Relaxed structures from a DFT study of these cases:
- solid Os3(C5HF6N2)(CO)10H (C5HF6N2 has SMILES FC(F)(F)c1cc(C(F)(F)F)[n-]n1); molecular crystal, 4 formula units per primitive cell
- gaseous Os3(C5HF6N2)(CO)10H (C5HF6N2 has SMILES FC(F)(F)c1cc(C(F)(F)F)[n-]n1); 4 formula units per primitive cell

They can include metastable forms, forms that only their symmetry keeps from distorting, and reference structures, such as a clean host or a free molecule. Many lattices were held, and may come from another functional.

The crystal (Os3(C5HF6N2)(CO)10H), relaxed in rev-vdW-DF2 with the lattice free:
{"group": "P2_1/c", "cell": {"a": 16.504, "b": 7.582, "c": 18.863, "beta": 115.15}, "sites": [["C", "4e", 0.0109, 0.0843, 0.3586], ["C", "4e", 0.0423, 0.5883, 0.292], ["C", "4e", 0.0556, 0.6091, 0.2242], ["C", "4e", 0.1269, 0.6157, 0.3526], ["C", "4e", 0.1536, 0.5989, 0.4382], ["C", "4e", 0.1592, 0.5838, 0.6434], ["C", "4e", 0.1769, 0.5505, 0.1023], ["C", "4e", 0.2329, 0.1771, 0.7794], ["C", "4e", 0.3106, 0.5751, 0.9134], ["C", "4e", 0.3186, 0.7324, 0.6541], ["C", "4e", 0.3209, 0.2343, 0.6848], ["C", "4e", 0.3717, 0.5678, 0.4505], ["C", "4e", 0.4197, 0.2241, 0.861], ["C", "4e", 0.442, 0.5229, 0.2631], ["C", "4e", 0.4429, 0.7148, 0.8764], ["F", "4e", 0.0116, 0.0546, 0.6069], ["F", "4e", 0.0177, 0.2294, 0.4037], ["F", "4e", 0.0808, 0.5951, 0.4541], ["F", "4e", 0.0935, 0.0497, 0.3624], ["F", "4e", 0.2019, 0.0513, 0.9683], ["F", "4e", 0.2065, 0.7368, 0.4797], ["H", "4e", 0.0195, 0.0588, 0.2033], ["H", "4e", 0.2811, 0.6412, 0.7732], ["N", "4e", 0.1428, 0.6465, 0.2438], ["N", "4e", 0.1866, 0.6504, 0.3226], ["O", "4e", 0.1191, 0.0436, 0.1163], ["O", "4e", 0.1488, 0.0447, 0.5494], ["O", "4e", 0.1698, 0.2405, 0.7811], ["O", "4e", 0.3068, 0.0484, 0.4482], ["O", "4e", 0.308, 0.1782, 0.1306], ["O", "4e", 0.3719, 0.6979, 0.6314], ["O", "4e", 0.4029, 0.0212, 0.0056], ["O", "4e", 0.4674, 0.1947, 0.4148], ["O", "4e", 0.4866, 0.1692, 0.6154], ["O", "4e", 0.4968, 0.0777, 0.2448], ["Os", "4e", 0.2296, 0.7096, 0.1894], ["Os", "4e", 0.3251, 0.7182, 0.3604], ["Os", "4e", 0.3405, 0.0865, 0.7734]]}

A free molecule (15 C, 6 F, 2 H, 2 N, 10 O and 3 Os atoms), relaxed in rev-vdW-DF2:
38
pbc="F F F"
H 1.335 2.672 -3.066
O 0.365 -1.163 -2.508
O 1.46 -4.61 0.053
O -3.006 -3.641 -1.047
O -1.458 -3.232 3.07
O -3.268 -0.769 3.155
O -3.925 -0.444 -1.128
O -2.708 3.158 1.504
O 2.749 1.974 2.849
O 3.489 -2.053 0.699
O 0.927 -1.679 4.188
F -1.275 3.187 -3.474
F -2.423 2.979 -1.609
F -2.252 1.28 -2.983
F 3.82 2.081 -2.219
F 3.834 1.621 -0.067
F 3.642 0.001 -1.531
H -0.314 0.775 1.958
C 0.027 -1.542 -1.467
C 0.704 -3.734 0.131
C -2.088 -3.128 -0.557
C -1.118 -2.842 2.034
C -2.654 -0.377 2.252
C -3.055 -0.138 -0.427
C -2.275 2.123 1.214
C 2.124 1.169 2.298
C 2.596 -1.364 0.965
C 0.988 -1.167 3.149
C 1.001 2.116 -2.199
C -0.309 1.896 -1.777
C 1.782 1.443 -1.262
N -0.302 1.13 -0.66
N 0.98 0.852 -0.344
C -1.561 2.336 -2.454
C 3.264 1.289 -1.265
Os -0.556 -2.287 0.244
Os -1.661 0.346 0.798
Os 1.118 -0.257 1.483
